Relaxed point defects in NaSi2P3 (C2/c)

Each is one defect in a periodic cell, named by the atoms that it adds and removes. Nearby atoms may have rearranged, and its site needn't be the most stable one. Unless it was free, the lattice is the bulk crystal's, which may come from another functional.

One interstitial P atom (Na16P49Si32, charge +3), relaxed in r2SCAN:
97
Lattice="0 -10.0603 0 -10.1967 0 0.0058 2.5601 0 -19.6139" pbc="T T T"
P -1.894 -8.002 -18.678
P -4.235 -5.623 -18.686
P -6.794 -2.941 -18.702
P 0.841 -0.427 -18.703
Na 1.359 -5.161 -18.357
Na -1.418 -2.496 -18.353
Na -7.1 -8.286 -18.175
Na -4.52 -0.651 -18.182
Si -0.349 -9.204 -17.35
Si -5.495 -4.118 -17.353
Si 2.079 -1.73 -17.368
Si -3.101 -6.841 -17.181
P -6.804 -5.595 -16.23
P -1.714 -5.427 -16.16
P 0.728 -3.089 -16.218
P -1.805 -0.477 -16.23
P -4.445 -8.194 -16.089
P 0.888 -7.855 -16.098
P -4.191 -2.843 -16.09
P -6.817 -0.409 -16.11
Si -8.115 -4.273 -14.833
Si -0.455 -1.736 -14.826
Si -8.168 -9.282 -14.734
Si -3.03 -9.324 -14.735
Si -5.567 -6.775 -14.723
Si -0.553 -6.767 -14.734
Si -3.054 -4.266 -14.745
Si -5.634 -1.753 -14.715
P -1.722 -8.131 -13.359
P -6.951 -7.953 -13.373
P 0.879 -5.61 -13.442
P -4.412 -5.407 -13.355
P -6.833 -3.119 -13.384
P -1.813 -2.919 -13.441
P -4.233 -0.611 -13.36
P 0.66 -0.394 -13.394
Si -5.595 -9.311 -12.172
Si -3.084 -6.781 -12.165
Si -0.471 -4.277 -12.209
Si -8.196 -1.759 -12.189
Na 0.325 -7.947 -11.048
Na -6.79 -5.955 -11.036
Na -4.858 -2.835 -11.001
Na -1.619 -1.016 -11.005
P -4.428 -7.97 -10.865
P -1.687 -5.607 -10.916
P 0.707 -2.977 -10.88
P -6.865 -0.554 -10.901
P -0.873 -9.449 -8.702
P -8.343 -7.081 -8.724
P -5.912 -4.467 -8.685
P -3.231 -2.086 -8.713
Na -6.012 -9.099 -8.541
Na -2.883 -7.142 -8.528
Na -0.888 -4.095 -8.541
Na -7.919 -2.172 -8.53
Si 0.531 -8.299 -7.434
Si -7.155 -5.78 -7.399
Si -4.55 -3.29 -7.404
Si -2.064 -0.742 -7.408
P -8.322 -9.69 -6.269
P -3.428 -9.494 -6.172
P -5.816 -7.145 -6.187
P -0.828 -6.94 -6.242
P -3.237 -4.656 -6.186
P -8.502 -4.445 -6.174
P -0.73 -2.123 -6.202
P -5.895 -1.948 -6.191
Si -2.009 -8.304 -4.88
Si 0.53 -0.789 -4.891
Si -7.194 -8.344 -4.845
Si -4.596 -5.826 -4.824
Si 0.474 -5.787 -4.813
Si -7.086 -3.307 -4.84
Si -2.09 -3.289 -4.81
Si -4.598 -0.782 -4.777
P -0.839 -9.678 -3.524
P -3.399 -7.191 -3.463
P -8.477 -2.141 -3.504
P -5.852 -9.525 -3.422
P -8.409 -7.014 -3.44
P -5.961 -4.69 -3.422
P -0.737 -4.446 -3.39
P -3.255 -1.97 -3.358
Si -2.028 -5.899 -2.269
Si -9.752 -8.368 -2.246
Si -4.697 -3.278 -2.25
Si -7.195 -0.829 -2.229
Na -3.284 -9.56 -1.499
Na -8.441 -4.525 -1.489
Na -0.508 -1.768 -1.475
Na -6.641 -7.743 -1.328
P -8.575 -9.721 -0.919
P -0.852 -7.153 -0.897
P -3.308 -4.546 -0.866
P -5.979 -2.127 -0.876
P -4.826 -6.065 -0.291

One interstitial P atom (Na16P49Si32, charge -1), relaxed in r2SCAN:
97
Lattice="0 -10.0603 0 -10.1967 0 0.0058 2.5601 0 -19.6139" pbc="T T T"
P 0.531 -0.791 -18.661
P -1.925 -8.19 -18.646
P -4.545 -5.686 -18.635
P -6.99 -3.136 -18.596
Na -6.702 -7.842 -18.282
Na 0.415 -5.876 -18.278
Na -4.787 -0.929 -18.259
Na -1.654 -2.927 -18.231
Si -0.66 -9.503 -17.365
Si -3.194 -6.896 -17.355
Si -5.738 -4.399 -17.275
Si 1.903 -1.891 -17.305
P 0.7 -8.09 -16.278
P -1.88 -5.521 -16.169
P -4.532 -8.224 -16.144
P -1.943 -0.765 -16.068
P -6.936 -0.538 -16.129
P -7.078 -5.686 -16.024
P 0.608 -3.198 -16.005
P -4.445 -3.054 -16
Si -0.694 -6.96 -14.893
Si -3.208 -9.457 -14.784
Si -8.243 -9.316 -14.807
Si -5.655 -6.853 -14.725
Si 1.905 -4.4 -14.597
Si -3.122 -4.349 -14.643
Si -5.86 -1.897 -14.643
Si -0.541 -1.827 -14.613
P -1.873 -8.26 -13.456
P 0.672 -5.921 -13.475
P -7.008 -8.032 -13.387
P -4.392 -0.724 -13.393
P 0.616 -0.319 -13.384
P -4.509 -5.519 -13.311
P -1.836 -3.074 -13.196
P -7.067 -3.165 -13.13
Si -5.653 -9.381 -12.188
Si -3.193 -6.944 -12.191
Si -0.589 -4.696 -12.119
Si -8.294 -1.55 -12.041
Na -2.082 -0.479 -11.198
Na 0.47 -7.922 -11.117
Na -6.688 -5.904 -11.115
Na -4.819 -2.812 -11.113
P -4.381 -8.207 -10.872
P -1.875 -5.881 -10.836
P -6.88 -0.458 -10.81
P 1.004 -4.215 -10.711
P 0.416 -2.129 -10.554
P -0.833 -9.234 -8.774
P -8.068 -7.161 -8.755
P -5.787 -4.359 -8.781
P -3.145 -1.947 -8.79
Na -1 -4.055 -8.671
Na -3.006 -7.072 -8.456
Na -7.881 -2.112 -8.486
Na -5.835 -9.236 -8.447
Si 0.645 -8.2 -7.501
Si -7.017 -5.681 -7.491
Si -4.456 -3.161 -7.484
Si -1.916 -0.621 -7.502
P -8.24 -9.589 -6.31
P -3.254 -9.356 -6.269
P -5.671 -7.015 -6.273
P -0.669 -6.802 -6.321
P -3.12 -4.53 -6.302
P -8.348 -4.315 -6.273
P -0.582 -1.995 -6.287
P -5.781 -1.801 -6.279
Si -7.071 -8.211 -4.94
Si -1.842 -8.168 -4.944
Si -4.451 -5.693 -4.896
Si -9.555 -5.645 -4.897
Si -6.956 -3.163 -4.906
Si -1.961 -3.163 -4.922
Si 0.636 -0.681 -4.901
Si -4.458 -0.625 -4.883
P -0.7 -9.533 -3.534
P -5.7 -9.35 -3.539
P -3.207 -7.02 -3.544
P -8.226 -6.859 -3.526
P -5.783 -4.51 -3.507
P -0.587 -4.314 -3.535
P -8.324 -2 -3.518
P -3.131 -1.826 -3.506
Si -9.562 -8.199 -2.31
Si -1.899 -5.669 -2.31
Si -4.465 -3.163 -2.286
Si -7.004 -0.638 -2.299
Na -2.796 -9.09 -1.255
Na -6.073 -7.273 -1.298
Na -7.93 -4.057 -1.269
Na -0.941 -2.255 -1.305
P -8.274 -9.433 -0.992
P -0.643 -6.946 -1.001
P -3.165 -4.414 -0.992
P -5.746 -1.903 -0.979

One interstitial P atom (Na16P49Si32, charge +2, atomic moments summing to 0.5 μB), relaxed in r2SCAN:
97
Lattice="0 -10.0603 0 -10.1967 0 0.0058 2.5601 0 -19.6139" pbc="T T T"
P -2.983 -0.501 -18.821
P -1.924 -8.571 -18.679
Na -5.635 -1.102 -18.679
P -4.52 -5.879 -18.646
P -7.138 -3.449 -18.589
P 0.663 -0.867 -18.588
Na -6.822 -7.953 -18.209
Na 0.866 -5.463 -18.17
Na -1.818 -3.142 -18.08
Si -3.231 -7.131 -17.346
Si -5.686 -4.554 -17.295
Si -0.515 -9.641 -17.242
Si 1.935 -2.09 -17.234
P -1.777 -5.781 -16.245
P -4.492 -8.464 -16.076
P 0.785 -8.203 -16.121
P -4.337 -3.162 -16.136
P -6.903 -0.719 -16.07
P -6.977 -5.866 -16.018
P 0.63 -3.37 -15.964
P -1.855 -0.861 -15.977
Si -3.102 -4.546 -14.821
Si -3.109 -9.57 -14.668
Si -8.217 -9.545 -14.705
Si -5.599 -7.058 -14.683
Si -0.607 -7.046 -14.741
Si -5.68 -2.038 -14.674
Si -8.178 -4.544 -14.624
Si -0.502 -1.992 -14.585
P -4.413 -5.668 -13.372
P -1.934 -3.232 -13.368
P -1.764 -8.373 -13.318
P -6.995 -8.215 -13.333
P 0.758 -5.893 -13.336
P -4.303 -0.857 -13.305
P -6.837 -3.378 -13.242
P 0.675 -0.604 -13.244
Si -5.645 -9.549 -12.111
Si -3.102 -6.997 -12.126
Si -0.574 -4.521 -12.125
Si -8.186 -1.994 -12.078
Na -4.452 -3.103 -11.157
Na 0.451 -7.902 -11.099
Na -6.585 -5.988 -11.072
Na -1.58 -0.875 -11.1
P -4.441 -8.198 -10.838
P -1.797 -5.797 -10.807
P 0.588 -3.148 -10.833
P -6.816 -0.823 -10.777
P -0.713 -9.289 -8.808
P -8.211 -6.887 -8.776
P -5.874 -4.182 -8.802
P -3.169 -1.828 -8.782
Na -6.052 -9.126 -8.507
Na -2.971 -7.148 -8.505
Na -1.008 -4.095 -8.515
Na -8.169 -2.036 -8.458
Si 0.613 -8.075 -7.513
Si -7.044 -5.519 -7.484
Si -4.515 -3.022 -7.491
Si -1.942 -0.509 -7.492
P -0.747 -6.684 -6.365
P -8.248 -9.421 -6.306
P -3.283 -9.214 -6.284
P -5.68 -6.827 -6.253
P -3.184 -4.366 -6.266
P -8.379 -4.158 -6.271
P -0.602 -1.848 -6.271
P -5.838 -1.655 -6.28
Si -7.08 -8.035 -4.954
Si 0.573 -5.509 -4.967
Si -1.901 -8.019 -4.939
Si -7.008 -2.997 -4.881
Si -2 -2.997 -4.919
Si -4.499 -0.473 -4.911
Si 0.614 -0.51 -4.902
Si -4.499 -5.505 -4.835
P -5.701 -9.166 -3.561
P -8.266 -6.671 -3.597
P -0.632 -4.188 -3.571
P -0.709 -9.353 -3.536
P -3.252 -6.873 -3.512
P -8.388 -1.838 -3.488
P -3.126 -1.615 -3.511
P -5.836 -4.298 -3.418
Si -9.573 -7.987 -2.35
Si -7.093 -0.384 -2.379
Si -1.929 -5.519 -2.309
Si -4.395 -2.977 -2.281
Na -5.686 -6.851 -1.469
Na -8.446 -4.603 -1.405
Na -0.924 -2.206 -1.359
Na -2.529 -9.017 -1.229
P -8.2 -9.112 -1.023
P -0.608 -6.732 -0.994
P -3.185 -4.279 -0.952
P -5.851 -1.693 -1.016

One interstitial Na atom (Na17P48Si32, charge +1), relaxed in r2SCAN:
97
Lattice="0 -10.0603 0 -10.1967 0 0.0058 2.5601 0 -19.6139" pbc="T T T"
P -1.798 -8.034 -18.58
P -6.882 -3.02 -18.579
P 0.824 -0.432 -18.577
P -4.726 -5.912 -18.493
Na -1.208 -2.444 -18.332
Na 0.376 -5.84 -18.227
Na -4.633 -0.917 -18.231
Na -7.007 -8.18 -18.125
Si -0.573 -9.349 -17.267
Si 1.986 -1.816 -17.267
Si -3.176 -6.924 -17.236
Si -5.755 -4.375 -17.236
P -1.857 -5.518 -16.083
P 0.631 -3.178 -16.087
P -4.384 -3.036 -16.054
P -1.909 -0.66 -16.067
P -4.478 -8.271 -16.023
P 0.717 -8.026 -16.012
P -7.072 -5.713 -16.023
P -6.913 -0.497 -16.007
Si -5.666 -6.88 -14.664
Si -0.677 -6.861 -14.666
Si -8.257 -4.367 -14.655
Si -3.165 -4.344 -14.671
Si -0.546 -1.835 -14.681
Si -8.266 -9.371 -14.635
Si -3.127 -9.422 -14.644
Si -5.742 -1.87 -14.642
P -1.812 -8.221 -13.258
P -7.038 -8.04 -13.278
P 0.704 -5.692 -13.311
P -4.504 -5.512 -13.286
P -6.929 -3.212 -13.252
P -1.939 -3 -13.326
P -4.341 -0.708 -13.285
P 0.591 -0.482 -13.267
Si -5.691 -9.408 -12.086
Si -3.174 -6.863 -12.081
Si -0.616 -4.343 -12.085
Si -8.264 -1.838 -12.066
Na -6.636 -5.904 -11.055
Na -4.67 -2.825 -11.058
Na -1.583 -0.847 -11.069
Na 0.343 -7.742 -11.044
P -4.478 -8.093 -10.786
P -1.885 -5.611 -10.791
P 0.593 -3.035 -10.78
P -6.902 -0.659 -10.781
P -0.654 -9.346 -8.769
P -8.189 -6.938 -8.755
P -5.771 -4.314 -8.757
P -3.063 -1.944 -8.755
Na -6.022 -9.111 -8.498
Na -2.872 -7.191 -8.506
Na -0.855 -4.158 -8.465
Na -7.983 -2.162 -8.48
Si 0.686 -8.159 -7.472
Si -6.976 -5.629 -7.453
Si -4.413 -3.133 -7.47
Si -1.875 -0.595 -7.467
P -8.158 -9.5 -6.267
P -3.232 -9.284 -6.285
P -0.644 -6.789 -6.279
P -3.081 -4.501 -6.278
P -0.496 -1.954 -6.294
P -5.77 -1.779 -6.282
P -5.643 -6.964 -6.211
P -8.296 -4.306 -6.201
Si -7.024 -8.14 -4.865
Si -1.839 -8.134 -4.906
Si -9.52 -5.643 -4.855
Si -4.41 -5.64 -4.852
Si -6.904 -3.135 -4.861
Si -1.885 -3.126 -4.94
Si -9.483 -0.633 -4.889
Si -4.447 -0.568 -4.923
P -3.025 -1.705 -3.599
P -0.658 -9.507 -3.541
P -5.676 -9.335 -3.5
P -3.221 -7.001 -3.494
P -0.56 -4.31 -3.517
P -8.3 -2.002 -3.5
P -8.197 -6.82 -3.433
P -5.696 -4.43 -3.433
Si -4.302 -3.005 -2.364
Si -9.564 -8.195 -2.275
Si -1.886 -5.655 -2.296
Si -6.997 -0.645 -2.29
Na -3.131 -9.355 -1.375
Na -0.539 -1.796 -1.389
Na -6.263 -7.705 -1.06
Na -9.009 -4.867 -1.118
P -8.392 -9.572 -0.963
P -0.713 -7 -0.962
P -2.95 -4.168 -1.01
P -5.521 -1.718 -0.999
Na -5.666 -4.512 -0.416

One interstitial Si atom (Na16P48Si33, charge +4), relaxed in r2SCAN:
97
Lattice="0 -10.0603 0 -10.1967 0 0.0058 2.5601 0 -19.6139" pbc="T T T"
Si -4.416 -3.082 -18.829
P -1.693 -7.984 -18.73
P -4.386 -5.407 -18.694
P -6.736 -3.105 -18.691
P 0.843 -0.448 -18.729
Na -3.919 -9.774 -18.518
Na -1.021 -2.651 -18.501
Na -7.233 -8.307 -18.219
Na 0.536 -5.842 -18.221
Si -0.55 -9.371 -17.386
Si -2.918 -6.727 -17.369
Si 2.128 -1.647 -17.374
Si -5.82 -4.526 -17.201
P -4.375 -3.051 -16.261
P 0.815 -3.103 -16.256
P -4.354 -8.047 -16.23
P -1.627 -5.386 -16.169
P -1.895 -0.674 -16.184
P -6.757 -0.329 -16.165
P 0.748 -8.049 -16.138
P -7.105 -5.833 -16.06
Si -3.036 -9.304 -14.821
Si -0.554 -6.818 -14.759
Si -8.161 -4.302 -14.755
Si -3.011 -4.273 -14.805
Si -0.434 -1.78 -14.829
Si -5.628 -1.713 -14.806
Si -8.179 -9.323 -14.746
Si -5.56 -6.831 -14.73
P -1.803 -2.932 -13.458
P -4.221 -0.597 -13.455
P -1.737 -8.15 -13.387
P -6.939 -8.007 -13.385
P 0.833 -5.656 -13.409
P -4.413 -5.394 -13.426
P -6.768 -3.124 -13.445
P 0.685 -0.448 -13.389
Si -5.603 -9.369 -12.189
Si -3.103 -6.786 -12.199
Si -0.521 -4.332 -12.201
Si -8.14 -1.805 -12.201
Na -6.917 -5.857 -11.04
Na -4.753 -2.922 -10.995
P -4.51 -7.92 -10.924
Na 0.164 -7.801 -10.932
P -1.832 -5.54 -10.893
P 0.857 -3.166 -10.926
Na -1.398 -1.146 -10.899
P -6.791 -0.65 -10.895
P -0.831 -9.459 -8.679
P -8.273 -7.124 -8.709
P -5.897 -4.442 -8.676
P -3.185 -2.078 -8.703
Na -5.993 -9.144 -8.513
Na -2.932 -7.194 -8.529
Na -7.949 -2.146 -8.502
Na -0.866 -4.171 -8.423
Si 0.568 -8.296 -7.411
Si -7.13 -5.765 -7.392
Si -4.536 -3.258 -7.399
Si -2.047 -0.728 -7.383
P -0.798 -6.914 -6.262
P -8.297 -9.682 -6.221
P -3.418 -9.469 -6.17
P -5.785 -7.114 -6.162
P -3.224 -4.607 -6.174
P -8.494 -4.424 -6.187
P -5.884 -1.897 -6.193
P -0.723 -2.085 -6.147
Si -1.987 -8.273 -4.906
Si -7.084 -3.261 -4.862
Si -7.159 -8.322 -4.818
Si -4.575 -5.773 -4.812
Si 0.492 -5.766 -4.812
Si -2.101 -3.241 -4.777
Si 0.546 -0.759 -4.834
Si -4.595 -0.743 -4.755
P -0.82 -9.618 -3.504
P -3.339 -7.137 -3.495
P -8.458 -2.144 -3.451
P -5.816 -9.474 -3.353
P -8.354 -6.993 -3.435
P -5.969 -4.617 -3.429
P -0.745 -4.428 -3.414
P -3.276 -1.914 -3.311
Si -9.717 -8.309 -2.239
Si -2.058 -5.808 -2.23
Si -4.578 -3.379 -2.21
Si -7.25 -0.731 -2.22
Na -5.691 -6.949 -1.555
Na -0.633 -1.835 -1.561
Na -3.01 -9.296 -1.475
Na -8.865 -4.969 -1.445
P -8.582 -9.682 -0.877
P -0.772 -7.047 -0.913
P -3.456 -4.706 -0.87
P -5.835 -1.967 -0.831

One interstitial Si atom (Na16P48Si33, charge +3, atomic moments summing to 0.5 μB), relaxed in r2SCAN:
97
Lattice="0 -10.0603 0 -10.1967 0 0.0058 2.5601 0 -19.6139" pbc="T T T"
Si -4.308 -2.996 -18.831
P -1.689 -7.973 -18.692
P -4.373 -5.374 -18.658
P -6.688 -3.082 -18.658
P 0.86 -0.441 -18.689
Na -3.879 -9.848 -18.515
Na -1.084 -2.61 -18.509
Na -7.214 -8.323 -18.206
Na 0.513 -5.822 -18.206
Si -0.533 -9.354 -17.347
Si -2.942 -6.717 -17.344
Si 2.146 -1.668 -17.347
Si -5.757 -4.457 -17.143
P -4.376 -8.067 -16.218
P 0.801 -3.122 -16.241
P -1.887 -0.669 -16.176
P 0.752 -8.037 -16.083
P -7.08 -5.804 -16.061
P -1.674 -5.395 -16.093
P -4.367 -3.03 -16.077
P -6.764 -0.377 -16.08
Si -3.066 -9.336 -14.801
Si -0.463 -1.81 -14.809
Si -8.2 -9.348 -14.704
Si -5.588 -6.856 -14.71
Si -0.587 -6.835 -14.709
Si -8.188 -4.332 -14.729
Si -3.075 -4.308 -14.705
Si -5.667 -1.778 -14.689
P -1.773 -8.186 -13.355
P -6.961 -8.031 -13.351
P 0.805 -5.673 -13.366
P -6.847 -3.166 -13.351
P -1.825 -2.957 -13.409
P -4.248 -0.608 -13.394
P 0.65 -0.474 -13.363
P -4.449 -5.465 -13.345
Si -0.543 -4.341 -12.152
Si -5.624 -9.384 -12.138
Si -3.138 -6.844 -12.143
Si -8.207 -1.833 -12.142
Na -6.845 -5.907 -11.062
Na 0.2 -7.812 -10.976
Na -4.751 -2.932 -11.032
Na -1.487 -1.076 -10.98
P -1.846 -5.584 -10.867
P -6.82 -0.681 -10.865
P -4.504 -7.994 -10.843
P 0.748 -3.123 -10.843
P -0.821 -9.438 -8.721
P -8.27 -7.112 -8.747
P -5.903 -4.418 -8.714
P -3.19 -2.053 -8.746
Na -5.997 -9.165 -8.521
Na -2.922 -7.199 -8.514
Na -0.882 -4.156 -8.461
Na -7.97 -2.152 -8.495
Si 0.574 -8.28 -7.448
Si -7.12 -5.755 -7.435
Si -4.528 -3.242 -7.444
Si -2.033 -0.714 -7.433
P -8.289 -9.655 -6.256
P -0.783 -6.908 -6.276
P -3.393 -9.453 -6.212
P -5.772 -7.109 -6.222
P -3.206 -4.599 -6.235
P -8.484 -4.423 -6.223
P -0.698 -2.071 -6.212
P -5.873 -1.885 -6.237
Si -7.145 -8.293 -4.86
Si -1.97 -8.271 -4.924
Si -4.554 -5.773 -4.873
Si -7.072 -3.255 -4.908
Si 0.554 -0.747 -4.883
Si 0.511 -5.758 -4.835
Si -2.07 -3.234 -4.84
Si -4.579 -0.725 -4.805
P -0.802 -9.616 -3.528
P -3.328 -7.124 -3.529
P -8.337 -6.974 -3.453
P -5.937 -4.618 -3.499
P -8.452 -2.126 -3.514
P -5.803 -9.446 -3.415
P -0.726 -4.415 -3.45
P -3.244 -1.91 -3.391
Si -9.698 -8.303 -2.261
Si -2.046 -5.792 -2.264
Si -4.558 -3.359 -2.294
Si -7.226 -0.718 -2.299
Na -3.004 -9.292 -1.458
Na -5.663 -6.904 -1.529
Na -0.592 -1.832 -1.53
Na -8.867 -4.965 -1.379
P -5.823 -1.963 -0.989
P -8.543 -9.674 -0.921
P -0.776 -7.049 -0.942
P -3.434 -4.667 -0.92

P in place of one Na atom (Na15P49Si32, charge +2), loosely relaxed in r2SCAN:
96
Lattice="0 -10.0603 0 -10.1967 0 0.0058 2.5601 0 -19.6139" pbc="T T T"
P -1.953 -8.009 -18.553
P -4.595 -5.574 -18.541
P -7.1 -3.021 -18.542
P 0.528 -0.523 -18.535
Na -6.696 -7.857 -18.302
Na 0.332 -5.952 -18.312
Na -1.543 -2.776 -18.319
Na -4.794 -0.97 -18.304
Si -0.75 -9.316 -17.229
Si -3.262 -6.779 -17.24
Si -5.863 -4.306 -17.229
Si 1.825 -1.759 -17.23
P -4.603 -8.134 -16.041
P 0.558 -7.957 -15.989
P -7.192 -5.636 -15.997
P -1.945 -5.41 -16.037
P 0.476 -3.073 -15.987
P -4.577 -2.935 -15.982
P -2.087 -0.601 -16.018
P -7.067 -0.415 -15.994
Si -3.304 -4.254 -14.654
Si -3.294 -9.327 -14.637
Si 1.785 -9.287 -14.633
Si -5.792 -6.796 -14.647
Si -0.817 -6.772 -14.617
Si 1.8 -4.286 -14.63
Si -5.923 -1.764 -14.588
Si -0.721 -1.719 -14.612
P -7.173 -7.968 -13.275
P -4.626 -5.43 -13.26
P -2.147 -2.872 -13.269
P -4.504 -0.608 -13.262
P -1.964 -8.146 -13.241
P 0.581 -5.587 -13.226
P -7.107 -3.129 -13.17
P 0.407 -0.329 -13.213
Si -5.831 -9.314 -12.057
Si -3.313 -6.8 -12.052
Si -0.858 -4.265 -12.088
Si -8.408 -1.659 -12.064
Na 0.209 -7.833 -11.222
Na -6.798 -5.862 -11.243
Na -4.728 -2.815 -11.247
P -4.671 -7.962 -10.759
P -2.022 -5.54 -10.732
P 0.358 -2.859 -10.67
P -7.073 -0.544 -10.727
P -1.224 -1.297 -10.31
P -0.716 -9.522 -8.924
P -8.169 -7.023 -8.903
P -5.558 -4.576 -8.902
P -3.085 -1.808 -8.938
Na -5.853 -9.274 -8.502
Na -3.28 -6.895 -8.487
Na -0.207 -4.907 -8.517
Na -7.69 -2.337 -8.547
Si 0.867 -8.364 -7.602
Si -6.889 -5.772 -7.575
Si -4.248 -3.374 -7.599
Si -1.889 -0.657 -7.447
P -0.577 -7.04 -6.458
P -5.584 -1.921 -6.47
P -8.043 -9.723 -6.397
P -2.925 -4.677 -6.384
P -8.222 -4.421 -6.376
P -0.479 -2.086 -6.415
P -3.215 -9.367 -6.298
P -5.582 -7.124 -6.348
Si -6.944 -8.314 -4.982
Si -1.76 -8.275 -4.961
Si -9.452 -5.801 -5.041
Si -4.338 -5.785 -4.992
Si -1.827 -3.262 -5.001
Si -6.807 -3.246 -5.041
Si -9.448 -0.766 -5.012
Si -4.356 -0.734 -4.971
P -0.436 -4.439 -3.666
P -8.182 -2.081 -3.673
P -0.591 -9.66 -3.618
P -5.571 -9.458 -3.602
P -3.113 -7.083 -3.597
P -8.146 -6.97 -3.621
P -5.687 -4.607 -3.628
P -3.026 -1.93 -3.607
Si -9.492 -8.295 -2.383
Si -1.786 -5.718 -2.388
Si -4.381 -3.257 -2.383
Si -6.913 -0.726 -2.381
Na -8.015 -4.046 -1.256
Na -2.886 -9.019 -1.214
Na -6.197 -7.286 -1.195
Na -1.006 -2.117 -1.239
P -8.207 -9.54 -1.075
P -0.574 -7.033 -1.083
P -3.021 -4.42 -1.078
P -5.695 -2.031 -1.075

P in place of one Na atom (Na15P49Si32, charge -2), loosely relaxed in r2SCAN:
96
Lattice="0 -10.0603 0 -10.1967 0 0.0058 2.5601 0 -19.6139" pbc="T T T"
P 0.694 -0.529 -18.671
P -1.809 -8.065 -18.627
P -4.379 -5.575 -18.62
P -6.871 -3.012 -18.636
Na -6.691 -7.787 -18.282
Na -1.567 -2.751 -18.285
Na 0.366 -5.885 -18.169
Na -4.68 -0.816 -18.166
Si 1.954 -1.812 -17.362
Si -0.616 -9.409 -17.317
Si -3.149 -6.882 -17.302
Si -5.718 -4.378 -17.307
P -4.562 -8.258 -16.233
P 0.609 -3.173 -16.216
P 0.706 -8.094 -16.057
P -7.087 -5.696 -16.114
P -4.378 -3.083 -16.054
P -1.978 -0.672 -16.113
P -6.923 -0.54 -16.073
P -1.794 -5.642 -15.991
Si -5.699 -6.921 -14.786
Si -0.586 -1.882 -14.781
Si -8.27 -9.429 -14.701
Si -3.206 -9.354 -14.737
Si -3.158 -4.426 -14.686
Si 1.819 -4.402 -14.728
Si -5.775 -1.924 -14.697
Si -0.636 -7.015 -14.586
P -7.036 -8.087 -13.369
P -6.969 -3.274 -13.356
P -1.901 -3.089 -13.357
P -4.367 -0.729 -13.41
P 0.569 -0.55 -13.36
P -4.504 -5.629 -13.335
P -1.714 -8.392 -13.166
P 0.787 -5.938 -13.193
Si -5.7 -9.471 -12.175
Si -3.196 -7.033 -12.173
Si -0.51 -4.418 -12.183
Si -8.274 -1.895 -12.157
P -0.142 -7.463 -11.312
Na -6.974 -6.007 -11.206
Na -1.451 -0.707 -11.159
Na -4.811 -2.717 -11.094
P -1.629 -5.952 -10.874
P -6.945 -0.686 -10.865
P -4.514 -8.185 -10.83
P 0.631 -3.096 -10.832
P -0.762 -9.375 -8.777
P -8.391 -6.779 -8.783
P -5.72 -4.44 -8.773
P -3.047 -2.036 -8.773
Na -6.359 -8.926 -8.721
Na -7.862 -2.274 -8.597
Na -2.968 -7.288 -8.533
Na -0.778 -4.273 -8.513
Si 0.598 -8.159 -7.535
Si -4.429 -3.182 -7.484
Si -7.026 -5.654 -7.442
Si -1.911 -0.653 -7.448
P -8.235 -9.523 -6.338
P -5.684 -7.022 -6.25
P -0.715 -6.822 -6.288
P -3.12 -4.532 -6.256
P -5.787 -1.809 -6.302
P -3.266 -9.361 -6.246
P -8.333 -4.288 -6.223
P -0.583 -2.016 -6.248
Si -7.074 -8.197 -4.912
Si -1.871 -8.183 -4.9
Si -4.463 -5.7 -4.875
Si 0.627 -5.65 -4.898
Si -1.961 -3.166 -4.875
Si -6.943 -3.134 -4.878
Si -9.545 -0.653 -4.925
Si -4.481 -0.629 -4.891
P -0.68 -9.54 -3.53
P -5.702 -9.351 -3.527
P -3.228 -7.016 -3.499
P -8.245 -6.851 -3.506
P -5.791 -4.505 -3.486
P -0.581 -4.326 -3.503
P -8.321 -1.953 -3.523
P -3.152 -1.811 -3.491
Si -9.575 -8.193 -2.282
Si -1.901 -5.665 -2.276
Si -4.469 -3.159 -2.268
Si -7.01 -0.62 -2.276
Na -2.877 -9.104 -1.299
Na -7.959 -4.095 -1.282
Na -6.108 -7.295 -1.212
Na -0.97 -2.241 -1.243
P -8.279 -9.423 -0.966
P -0.677 -6.967 -0.97
P -3.151 -4.383 -0.967
P -5.784 -1.926 -0.97
